Relaxed structures from a DFT study of these cases:
- Al on Zn's site with added H near the interface of amorphous Al2O3 on amorphous InGaZn4O7
- Al on Zn's site near the interface of amorphous Al2O3 on amorphous InGaZn4O7

They can include metastable forms and reference structures, such as a clean host or a free molecule. Learned potentials proposed many of the starting structures, and made any amorphous part.

A periodic cell (Al53Ga11HIn11O155Zn43, charge +2), relaxed in HSE06:
274
Lattice="11 0 0 0 11 0 0 0 25.5228" pbc="T T T"
Al 3.614 1.346 0.042
Zn 3.568 4.388 0.041
Zn 0.555 1.342 0.184
O 5.521 3.891 0.159
O 8.556 7.754 0.168
Al 10.687 4.585 0.341
Zn 2.231 6.973 0.37
Zn 10.514 7.906 0.409
Zn 5.093 8.639 0.367
Ga 6.639 0.496 0.496
O 6.994 9.726 0.567
In 7.572 5.824 0.653
O 3.204 8.84 0.77
Zn 8.617 2.304 1.396
O 2.997 5.607 1.426
O 6.024 7.197 1.416
O 3.947 1.87 1.701
O 10.43 1.564 1.825
O 6.864 1.368 2.099
O 7.779 3.992 2.057
O 10.868 4.478 2.13
O 0.878 7.593 2.081
In 7.745 8.451 2.105
In 5.73 3.201 2.244
Zn 4.465 6.528 2.363
Zn 1.372 5.694 2.579
O 8.7 6.608 2.578
Zn 2.366 8.889 2.603
Zn 10.692 10.901 2.774
O 9.531 9.361 2.947
Ga 3.054 0.959 3.049
O 1.672 10.68 3.041
Zn 0.339 2.79 3.158
O 4.894 4.88 3.288
Zn 10.469 7.669 3.493
In 8.956 4.819 3.635
O 3.797 7.907 3.62
O 6.954 9.58 3.631
Zn 6.3 0.638 3.839
O 2.173 2.424 3.845
O 4.394 0.012 3.855
O 5.511 2.548 4.365
Zn 5.277 8.957 4.424
O 1.975 5.431 4.454
In 3.49 3.845 4.593
Ga 8.636 9.995 4.591
O 10.225 3.386 4.71
O 10.275 0.152 4.784
Zn 5.766 5.722 4.816
O 0.934 8.36 4.831
O 9.976 6.298 5.049
Zn 2.617 7.288 5.071
Zn 1.048 10.305 5.081
O 7.658 0.419 5.344
O 7.584 5.01 5.27
O 6.35 7.367 5.551
Zn 4.24 0.474 5.738
In 0.411 4.818 5.751
O 8.918 8.627 5.798
Zn 9.377 1.539 5.899
Ga 8.127 6.851 5.889
O 4.637 4.655 6.083
O 2.373 0.203 6.203
In 6.426 3.234 6.179
O 5.064 9.735 6.204
In 10.761 7.914 6.546
Zn 1.406 1.675 6.82
O 1.798 3.556 6.753
O 3.229 7.694 6.86
Zn 6.604 10.819 6.894
O 5.333 1.471 7.051
O 8.157 2.443 7.136
Zn 5.266 8.084 7.171
O 0.576 6.145 7.438
Zn 2.752 9.575 7.444
O 10.684 1.452 7.592
O 0.757 9.362 7.552
O 8.715 6.884 7.72
Zn 4.678 5.127 7.974
O 6.252 4.052 8.2
Zn 2.318 6.773 8.273
Zn 9.667 2.855 8.499
O 5.609 6.777 8.53
O 6.769 9.761 8.488
Zn 4.189 1.177 8.598
Ga 1.975 3.783 8.598
Zn 10.995 10.777 8.573
Zn 6.95 2.35 8.787
Zn 7.321 5.631 8.803
O 3.821 10.295 8.926
Zn 10.286 5.724 8.956
In 8.279 8.517 9.024
O 2.619 2.158 9.148
O 3.145 5.069 9.186
O 8.819 4.484 9.317
O 0.4 3.986 9.477
O 9.479 10.079 9.676
O 2.485 7.635 9.946
O 5.63 1.453 9.981
O 8.551 2.046 10.05
Zn 5.737 10.309 10.114
O 1.13 10.802 10.197
O 10.543 7.066 10.332
O 7.569 7.131 10.395
Zn 5.557 7.34 10.372
In 2.869 9.581 10.673
Ga 8.603 0.37 10.787
In 1.907 1.523 10.986
Ga 8.474 3.686 11.049
Ga 1.169 7.217 11.119
Zn 3.546 5.147 11.228
O 4.802 8.917 11.255
Zn 10.74 9.821 11.341
Ga 5.484 2.498 11.446
O 6.683 3.904 11.351
Zn 0.425 4.4 11.401
O 7.173 10.519 11.44
Zn 9.019 6.964 11.687
O 3.354 0.336 11.884
O 9.613 4.908 11.862
O 5.003 6.221 11.935
O 9.915 0.45 12.054
O 3.995 3.393 12.061
O 1.762 5.723 12.132
O 1.252 8.772 12.086
O 0.762 2.666 12.224
O 9.417 8.667 12.64
Zn 6.505 5.31 12.722
O 8.464 2.601 12.933
Zn 4.78 7.914 12.948
Zn 7.753 9.608 13.021
Ga 10.179 1.928 13.126
O 5.589 1.635 13.216
Al 4.078 0.533 13.443
O 7.991 6.208 13.635
Zn 0.032 8.588 13.69
Zn 9.655 5.25 13.8
Al 4.249 3.274 13.92
Al 1.985 6.025 14.015
O 3.142 7.423 14.024
Ga 7.111 2.348 14.127
O 6.363 8.376 14.099
Zn 1.527 2.639 14.201
O 0.228 6.682 14.221
O 3.282 1.804 14.295
O 6.008 4.02 14.266
O 2.876 4.422 14.284
O 0.19 1.19 14.421
O 10.604 3.744 14.413
O 4.2 9.997 14.379
O 7.221 10.693 14.608
O 1.263 9.601 14.865
Al 7.549 7.313 14.967
Al 2.867 8.884 14.998
H 4.168 6.384 15.242
Al 5.808 9.809 15.258
Al 0.349 10.954 15.581
O 7.796 1.901 15.79
O 9.015 7.776 15.867
Al 8.126 0.188 16.008
Al 5.946 4.733 16.016
O 4.291 5.768 15.987
O 1.777 5.926 15.953
Al 0.17 6.712 16.041
O 9.693 10.383 15.958
O 4.569 3.31 16.109
Al 10.767 3.782 16.137
O 6.654 6.399 16.15
Al 2.888 4.398 16.176
O 1.492 3.208 16.263
O 5.331 0.202 16.55
O 10.123 5.415 16.607
O 3.148 8.333 16.644
O 6.369 8.93 16.694
O 7.445 4.19 16.905
Al 9.694 8.934 16.985
O 0.888 0.516 17.071
Al 4.832 1.823 17.102
O 0.311 8.18 17.063
O 9.848 2.885 17.264
Al 7.964 2.553 17.534
Al 3.454 6.518 17.512
Al 1.596 1.966 17.563
Al 8.605 5.348 17.58
O 7.724 0.035 17.74
Al 6.391 7.467 17.778
O 3.283 1.544 17.925
O 3.08 4.747 17.918
Al 1.866 8.652 17.888
Al 6.07 10.27 17.992
O 6.154 2.419 18.17
O 5.007 6.53 18.418
O 7.765 6.592 18.505
O 2.348 7.184 18.667
O 9.459 9.439 18.665
O 2.235 10.049 18.841
O 1.092 2.958 18.918
O 8.767 1.916 19.096
Al 10.193 3.071 19.131
O 9.159 4.577 19.121
O 5.915 8.816 19.051
O 5.106 0.175 19.325
Al 8.931 0.152 19.253
Al 3.344 0.359 19.262
Al 2.512 4.199 19.505
Al 5.737 3.111 19.727
O 6.449 4.71 20.045
O 3.94 3.114 20.087
O 1.125 5.285 20.084
Al 5.182 5.938 20.089
O 0.711 8.434 20.119
Al 9.981 8.53 20.069
O 10.662 0.265 20.247
Al 8.158 5.637 20.163
Al 1.994 6.96 20.375
O 9.274 7.033 20.446
Al 1.172 10.164 20.426
O 3.558 5.577 20.624
Al 5.02 8.65 20.576
O 7.746 10.801 20.557
O 2.435 0.444 20.782
Al 6.109 0.362 20.901
O 10.538 3.016 20.947
O 3.292 8.329 20.98
O 5.899 2.09 21.145
O 5.85 7.168 21.177
Al 0.574 4.345 21.439
Al 10.744 1.416 21.682
O 9.523 9.2 21.652
O 5.274 9.994 21.652
Al 4.238 2.644 21.846
O 2.202 3.752 22.039
O 8.386 5.551 22.018
O 1.828 6.635 22.149
Al 9.02 7.301 22.189
Al 8.399 10.486 22.231
O 0.934 10.096 22.343
O 9.228 1.125 22.521
Al 3.283 5.333 22.517
Al 2.345 0.33 22.58
O 3.957 1.151 22.757
O 4.715 4.091 22.808
Al 2.977 8.069 22.758
O 1.065 1.624 22.939
O 6.823 0.335 22.962
O 10.787 4.806 22.966
O 7.626 7.94 23
O 4.212 6.826 23.148
Al 5.973 7.221 23.083
Al 8.955 4.586 23.344
O 10.436 7.494 23.26
O 7.556 3.385 23.393
Al 10.609 9.314 23.365
Al 5.052 10.567 23.384
Al 7.891 1.665 23.539
O 3.243 9.852 23.48
Al 0.814 6.353 23.66
Al 1.648 3.268 23.779
O 8.953 9.948 23.893
Al 6.042 4.221 23.995
O 2.277 5.087 24.084
O 5.746 8.871 24.078
O 6.54 5.881 24.202
O 1.937 7.867 24.22
Al 7.694 8.886 24.551
O 3.022 2.733 24.757
Al 2.116 9.572 25.005
O 5.042 0.413 25.077
O 0.398 3.168 25.104
O 9.075 4.739 25.125
O 0.294 9.539 25.069
O 8.003 1.472 25.26
O 0.339 6.151 25.419
O 2.171 0.318 25.511

A periodic cell (Al53Ga11HIn11O155Zn43, charge +2), relaxed in HSE06:
274
Lattice="11 0 0 0 11 0 0 0 25.5228" pbc="T T T"
Al 3.613 1.351 0.046
Zn 3.573 4.401 0.036
Zn 0.553 1.347 0.192
O 5.532 3.911 0.158
O 8.54 7.735 0.169
Al 10.691 4.586 0.346
Zn 2.216 6.991 0.39
Zn 10.502 7.896 0.399
Zn 5.089 8.645 0.388
Ga 6.641 0.503 0.507
In 7.552 5.813 0.636
O 6.993 9.732 0.578
O 3.203 8.848 0.781
Zn 8.614 2.327 1.403
O 2.993 5.61 1.424
O 6.032 7.191 1.426
O 3.951 1.88 1.7
O 10.426 1.583 1.824
O 6.861 1.396 2.103
O 7.771 4.027 2.059
O 10.864 4.49 2.135
O 0.89 7.596 2.057
In 7.746 8.452 2.106
In 5.714 3.217 2.244
Zn 4.454 6.538 2.354
Zn 1.373 5.701 2.587
O 8.757 6.652 2.616
Zn 2.35 8.909 2.621
Zn 10.713 10.914 2.771
O 9.526 9.393 2.915
O 1.675 10.701 3.038
Ga 3.048 0.976 3.053
Zn 0.344 2.798 3.154
O 4.887 4.895 3.288
Zn 10.462 7.69 3.45
In 8.972 4.843 3.631
O 3.802 7.919 3.614
O 6.944 9.588 3.619
Zn 6.293 0.647 3.825
O 2.176 2.458 3.816
O 4.394 0.037 3.858
O 5.479 2.561 4.378
Zn 5.26 8.992 4.421
O 1.969 5.449 4.464
In 3.478 3.862 4.605
Ga 8.633 10.023 4.559
O 10.217 3.394 4.7
O 10.264 0.167 4.761
Zn 5.741 5.791 4.791
O 0.935 8.367 4.768
O 9.997 6.284 5.087
Zn 2.616 7.307 5.059
O 7.571 5.074 5.237
Zn 1.008 10.318 5.162
O 7.656 0.449 5.308
O 6.322 7.406 5.585
Zn 4.256 0.543 5.743
O 8.909 8.637 5.749
Zn 9.398 1.602 5.821
In 0.415 4.812 5.768
Ga 8.102 6.89 5.88
In 6.434 3.307 6.134
O 4.649 4.697 6.066
O 2.397 0.256 6.194
O 5.067 9.792 6.184
In 10.751 7.888 6.475
O 1.82 3.586 6.738
O 3.228 7.731 6.849
Zn 6.607 10.872 6.853
Zn 1.464 1.678 6.984
O 8.158 2.511 7.036
O 5.352 1.528 7.115
Zn 5.264 8.177 7.211
O 0.712 9.443 7.348
Zn 2.735 9.616 7.403
O 0.568 6.184 7.483
O 10.658 1.479 7.557
O 8.725 6.95 7.717
Zn 4.733 5.193 7.935
O 6.298 4.11 8.185
Zn 2.339 6.789 8.248
Zn 9.593 2.874 8.401
O 6.751 9.823 8.45
Zn 10.931 10.769 8.476
Zn 4.133 1.144 8.645
Ga 2.01 3.79 8.59
O 5.64 6.839 8.552
Zn 6.805 2.299 8.679
Zn 7.363 5.698 8.756
O 3.867 10.238 8.861
O 2.458 2.056 9.02
Zn 10.35 5.749 9.007
In 8.281 8.632 8.964
O 3.182 5.096 9.108
O 8.854 4.555 9.314
O 0.44 4.006 9.467
O 9.527 10.11 9.696
O 8.425 2.033 9.87
O 5.577 1.436 9.998
O 2.457 7.615 9.953
O 1.196 10.611 9.991
Zn 5.844 10.393 10.144
O 7.661 7.245 10.368
Zn 5.684 7.41 10.397
In 2.95 9.572 10.627
O 10.534 6.67 10.742
Ga 8.749 0.538 10.87
In 1.593 1.401 10.885
Ga 8.463 3.617 10.88
Zn 3.663 5.324 11.065
Ga 1.205 7.222 11.198
O 4.889 8.979 11.262
Zn 10.813 9.945 11.319
O 6.75 3.851 11.409
Zn 0.542 4.443 11.361
O 7.371 10.512 11.378
O 10.443 1.015 11.539
Ga 5.518 2.469 11.504
O 3.972 3.463 11.706
O 3.219 0.335 11.833
Zn 8.93 7.306 11.797
O 5.129 6.25 11.934
O 9.796 3.988 12.062
O 1.897 5.755 12.144
O 1.249 8.808 12.085
O 1.351 2.875 12.313
O 9.486 8.996 12.657
Zn 6.501 5.195 12.82
O 8.353 1.879 12.92
Zn 4.838 7.931 12.948
O 5.614 1.462 13.095
Ga 10.155 2.225 13.102
Al 2.923 3.239 13.066
Zn 7.717 9.793 13.088
Al 4.087 0.541 13.335
O 8.161 6.335 13.454
Zn 9.676 5.182 13.716
Zn 0.049 8.524 13.66
Al 2.044 6.092 14.033
O 3.181 7.491 13.986
O 3.208 1.838 14.098
O 6.408 8.397 14.088
O 0 0.949 14.166
Ga 7.071 2.22 14.158
O 0.245 6.615 14.209
O 2.818 4.498 14.251
O 6.537 4.016 14.364
O 4.187 10.049 14.37
O 10.403 3.608 14.495
O 7.19 10.703 14.709
Zn 1.525 1.841 14.876
Al 7.612 7.311 14.911
O 1.219 9.514 14.871
Al 2.878 8.918 14.99
H 4.281 6.344 15.184
Al 5.767 9.816 15.298
Al 0.209 10.829 15.464
O 9.06 7.806 15.818
O 7.777 1.872 15.909
O 4.381 5.744 15.937
Al 6.074 4.64 15.986
O 1.892 6.067 15.983
Al 0.233 6.727 16.05
Al 8.077 0.177 16.124
Al 3.089 4.327 16.088
O 6.768 6.353 16.093
O 9.664 10.396 16.13
O 4.697 3.322 16.233
Al 10.78 3.8 16.165
O 1.538 3.28 16.257
O 5.315 0.176 16.607
O 1.134 0.718 16.595
O 10.183 5.435 16.628
O 3.172 8.408 16.639
O 6.319 8.885 16.699
O 7.497 4.186 17.039
O 0.31 8.185 17.096
Al 9.668 8.88 17.052
Al 4.907 1.829 17.162
O 9.935 2.872 17.317
Al 3.416 6.487 17.43
Al 1.66 2.026 17.581
Al 7.991 2.558 17.589
Al 8.659 5.355 17.617
Al 6.394 7.412 17.744
O 7.684 10.937 17.835
O 3.068 4.727 17.868
Al 1.886 8.661 17.88
O 3.317 1.556 17.954
Al 6.031 10.207 18.028
O 6.215 2.354 18.268
O 5.006 6.479 18.36
O 7.804 6.614 18.504
O 2.393 7.204 18.657
O 9.47 9.411 18.721
O 2.095 10.145 18.762
O 1.123 2.922 18.958
O 8.804 1.88 19.107
O 5.902 8.756 19.065
Al 10.218 3.056 19.162
O 9.205 4.58 19.163
Al 8.898 0.116 19.295
Al 3.322 0.343 19.263
O 5.068 0.108 19.365
Al 2.558 4.222 19.487
Al 5.766 3.117 19.769
O 3.964 3.135 20.092
O 6.473 4.721 20.061
O 1.152 5.277 20.071
Al 5.195 5.947 20.051
O 0.735 8.426 20.143
Al 10.005 8.509 20.114
Al 8.173 5.63 20.187
O 10.659 0.261 20.266
Al 2.023 6.959 20.365
Al 1.151 10.165 20.444
O 9.29 7.018 20.479
O 3.571 5.591 20.606
Al 5.027 8.644 20.595
O 7.729 10.788 20.603
O 2.447 0.398 20.795
Al 6.087 0.351 20.924
O 10.555 3.008 20.968
O 3.292 8.345 20.977
O 5.89 2.078 21.177
O 5.849 7.154 21.179
Al 0.605 4.339 21.433
Al 10.742 1.407 21.706
O 9.533 9.199 21.678
O 5.286 9.972 21.69
Al 4.218 2.652 21.858
O 2.232 3.742 22.04
O 8.388 5.546 22.045
O 1.837 6.63 22.142
Al 9.019 7.29 22.217
Al 8.389 10.471 22.265
O 0.928 10.1 22.364
O 9.226 1.115 22.542
Al 3.297 5.34 22.514
Al 2.348 0.322 22.596
O 3.953 1.15 22.765
O 4.722 4.099 22.807
Al 2.974 8.075 22.759
O 1.073 1.626 22.944
O 6.821 0.326 23.004
O 10.809 4.796 22.961
O 7.62 7.956 22.997
O 4.211 6.834 23.144
Al 5.971 7.223 23.081
Al 8.978 4.569 23.349
O 10.439 7.487 23.277
O 7.564 3.382 23.396
Al 10.608 9.31 23.382
Al 5.055 10.559 23.409
O 3.245 9.849 23.49
Al 7.889 1.662 23.554
Al 0.828 6.349 23.661
Al 1.656 3.272 23.783
O 8.953 9.938 23.922
Al 6.05 4.223 23.987
O 2.284 5.089 24.078
O 5.746 8.861 24.102
O 6.537 5.886 24.197
O 1.938 7.865 24.221
Al 7.68 8.883 24.564
O 3.034 2.741 24.757
Al 2.115 9.572 25.013
O 5.039 0.41 25.093
O 0.408 3.173 25.108
O 9.08 4.731 25.128
O 0.296 9.533 25.082
O 8.005 1.481 25.275
O 0.341 6.146 25.416
O 2.168 0.325 25.5

A periodic cell (Al53Ga11HIn11O155Zn43, charge +1, net moment 1 μB), relaxed in HSE06:
274
Lattice="11 0 0 0 11 0 0 0 25.5228" pbc="T T T"
Al 3.633 1.349 0.022
Zn 3.581 4.39 0.038
Zn 0.569 1.347 0.168
O 5.527 3.887 0.162
O 8.573 7.765 0.168
Al 10.702 4.591 0.325
Zn 2.256 6.97 0.346
Zn 10.529 7.908 0.417
Zn 5.103 8.638 0.36
Ga 6.652 0.499 0.496
O 7.012 9.731 0.563
In 7.586 5.831 0.661
O 3.213 8.843 0.761
Zn 8.623 2.304 1.396
O 3.005 5.614 1.418
O 6.02 7.207 1.416
O 3.968 1.86 1.682
O 10.44 1.561 1.806
O 7.777 3.984 2.049
O 6.878 1.361 2.1
O 10.878 4.48 2.108
O 0.877 7.603 2.091
In 7.751 8.454 2.104
In 5.731 3.196 2.253
Zn 4.47 6.525 2.37
Zn 1.373 5.7 2.56
O 8.664 6.589 2.55
Zn 2.376 8.897 2.589
Zn 10.687 10.901 2.759
Ga 3.064 0.965 3.031
O 9.538 9.351 2.951
O 1.675 10.687 3.022
Zn 0.336 2.795 3.147
O 4.87 4.869 3.292
Zn 10.492 7.685 3.52
In 8.94 4.819 3.628
O 3.795 7.915 3.614
O 6.964 9.589 3.628
O 4.394 0.015 3.848
O 2.18 2.439 3.791
Zn 6.307 0.65 3.854
O 5.553 2.543 4.352
O 1.957 5.458 4.441
Zn 5.295 8.941 4.418
In 3.443 3.854 4.619
Ga 8.64 10 4.597
O 10.209 3.402 4.676
O 10.27 0.16 4.769
Zn 5.768 5.695 4.811
O 0.925 8.393 4.862
O 9.957 6.32 5.018
Zn 2.604 7.307 5.063
Zn 1.053 10.348 5.054
O 7.586 5.001 5.277
O 7.668 0.417 5.362
O 6.348 7.354 5.524
Zn 4.226 0.436 5.737
In 0.381 4.827 5.728
O 8.909 8.636 5.814
Zn 9.396 1.517 5.946
Ga 8.123 6.848 5.887
O 4.64 4.633 6.073
O 2.365 0.173 6.213
In 6.433 3.209 6.185
O 5.091 9.72 6.192
In 10.75 7.944 6.574
O 1.775 3.553 6.667
O 3.213 7.703 6.851
Zn 6.613 10.808 6.909
O 5.336 1.449 7.014
Zn 1.479 1.632 7.018
O 8.17 2.447 7.162
Zn 5.251 8.075 7.161
O 0.536 6.145 7.416
Zn 2.722 9.565 7.465
O 10.671 1.43 7.613
O 8.7 6.867 7.719
O 0.742 9.337 7.656
Zn 4.669 5.119 7.957
O 6.235 4.037 8.203
Zn 2.275 6.789 8.255
Ga 1.949 3.805 8.514
O 5.6 6.767 8.505
O 6.771 9.758 8.506
Zn 4.215 1.159 8.575
Zn 9.688 2.843 8.563
Zn 0.017 10.797 8.655
Zn 6.978 2.36 8.81
Zn 7.301 5.619 8.815
O 2.528 2.088 8.889
O 3.81 10.278 8.932
Zn 10.239 5.707 8.953
In 8.271 8.499 9.04
O 3.097 5.092 9.089
O 0.38 3.983 9.426
O 8.77 4.46 9.372
O 9.461 10.073 9.7
O 5.647 1.433 9.947
O 2.431 7.632 9.936
O 8.552 2.034 10.107
Zn 5.673 10.253 10.129
O 10.502 7.051 10.317
O 1.141 10.924 10.275
O 7.537 7.112 10.387
Zn 5.516 7.296 10.362
In 2.829 9.566 10.686
Ga 8.52 0.334 10.78
In 2.114 1.659 10.957
Ga 8.402 3.676 11.126
Ga 1.127 7.195 11.123
Zn 3.462 5.097 11.164
O 4.761 8.837 11.267
Zn 10.741 9.857 11.345
Ga 5.348 2.503 11.387
Zn 0.367 4.37 11.386
O 3.649 3.173 11.495
O 6.598 3.861 11.457
O 7.086 10.514 11.458
Zn 8.978 6.942 11.692
O 3.467 0.288 11.796
O 9.573 4.915 11.877
O 4.941 6.123 11.862
O 1.192 8.777 12.049
O 0.663 2.599 12.13
O 1.72 5.686 12.11
O 9.734 0.3 12.156
O 9.379 8.6 12.682
Zn 6.394 5.302 12.842
Ga 10.165 1.825 13.041
O 8.485 2.613 12.959
Zn 4.783 7.802 12.981
Zn 7.771 9.642 13.029
O 5.457 1.782 13.272
Al 4.031 0.503 13.403
O 7.962 6.18 13.669
Zn 0.023 8.579 13.701
Zn 9.683 5.308 13.809
O 3.028 7.515 13.883
Al 2.066 6.011 14.02
O 3.113 1.744 14.146
Zn 1.459 2.762 14.131
O 6.4 8.427 14.094
Ga 7.128 2.358 14.153
O 2.964 4.373 14.235
O 0.288 6.697 14.245
Al 4.29 3.095 14.256
O 10.737 3.899 14.443
O 6.048 3.975 14.4
H 4.998 6.28 14.445
O 4.212 10.019 14.375
O 0.118 1.285 14.452
O 7.202 10.772 14.607
O 1.263 9.664 14.822
Al 7.606 7.376 14.947
Al 2.86 8.905 14.947
Al 5.811 9.823 15.261
Al 0.366 0.014 15.56
O 7.826 1.925 15.819
O 9.076 7.842 15.825
O 1.884 5.925 15.95
Al 8.142 0.208 16.016
Al 6.05 4.9 16.029
Al 0.276 6.716 16.05
O 9.716 10.427 15.965
O 4.41 3.046 16.053
O 4.415 5.594 16.084
Al 10.835 3.842 16.165
Al 2.984 4.38 16.201
O 6.796 6.496 16.211
O 1.535 3.233 16.289
O 5.332 0.177 16.581
O 3.195 8.363 16.584
O 10.197 5.477 16.673
O 6.408 8.96 16.703
O 7.479 4.243 16.937
O 0.379 8.202 17.047
Al 9.764 8.961 16.964
O 0.921 0.535 17.061
Al 4.829 1.759 17.176
O 9.874 2.947 17.264
Al 3.543 6.475 17.445
Al 7.997 2.6 17.53
Al 1.626 1.983 17.57
Al 8.657 5.393 17.605
O 7.75 0.038 17.751
Al 6.449 7.504 17.8
Al 1.953 8.648 17.844
O 3.284 1.526 18.001
O 3.112 4.709 17.964
Al 6.109 10.271 17.996
O 6.164 2.448 18.166
O 5.05 6.589 18.444
O 7.808 6.618 18.556
O 2.422 7.176 18.624
O 9.506 9.437 18.659
O 2.26 10.027 18.848
O 1.103 2.948 18.944
O 8.804 1.92 19.078
Al 10.217 3.086 19.129
O 9.178 4.585 19.146
O 5.99 8.844 19.08
Al 8.961 0.154 19.238
O 5.134 0.186 19.327
Al 3.362 0.327 19.289
Al 2.529 4.185 19.528
Al 5.754 3.124 19.729
O 3.966 3.112 20.125
O 6.465 4.717 20.056
O 1.144 5.298 20.073
Al 5.201 5.949 20.085
O 0.743 8.417 20.136
Al 10.014 8.517 20.064
Al 8.175 5.648 20.177
O 10.691 0.264 20.255
Al 2.034 6.96 20.338
Al 1.193 10.147 20.429
O 9.334 7.014 20.469
O 3.582 5.581 20.634
Al 5.06 8.648 20.575
O 7.784 10.815 20.555
O 2.459 0.415 20.8
Al 6.144 0.363 20.892
O 10.543 3.033 20.957
O 3.33 8.33 20.97
O 5.943 2.093 21.146
O 5.877 7.168 21.189
Al 0.573 4.374 21.43
O 9.541 9.197 21.645
O 5.303 10 21.647
Al 10.766 1.429 21.674
Al 4.297 2.635 21.857
O 2.191 3.778 22.035
O 8.377 5.566 22.032
O 1.848 6.645 22.135
Al 9.042 7.311 22.195
Al 8.432 10.495 22.225
O 0.955 10.086 22.359
O 9.255 1.134 22.525
Al 3.295 5.338 22.509
Al 2.364 0.326 22.588
Al 2.994 8.069 22.742
O 3.982 1.15 22.764
O 4.729 4.088 22.82
O 1.088 1.625 22.931
O 6.85 0.335 22.961
O 10.789 4.834 22.96
O 7.646 7.945 23.007
Al 5.992 7.222 23.085
O 4.229 6.828 23.152
Al 8.963 4.598 23.344
O 10.45 7.504 23.272
O 7.569 3.39 23.397
Al 10.63 9.316 23.372
Al 5.077 10.564 23.378
Al 7.912 1.669 23.537
O 3.269 9.85 23.473
Al 0.83 6.364 23.648
Al 1.663 3.274 23.763
O 8.976 9.955 23.891
Al 6.057 4.225 24.005
O 2.292 5.096 24.082
O 5.764 8.875 24.077
O 6.55 5.886 24.216
O 1.952 7.874 24.208
Al 7.715 8.895 24.55
O 3.031 2.739 24.75
Al 2.131 9.574 24.992
O 5.061 0.413 25.068
O 0.406 3.173 25.082
O 9.087 4.749 25.123
O 0.311 9.542 25.079
O 8.017 1.473 25.258
O 0.359 6.159 25.415
O 2.187 0.324 25.482
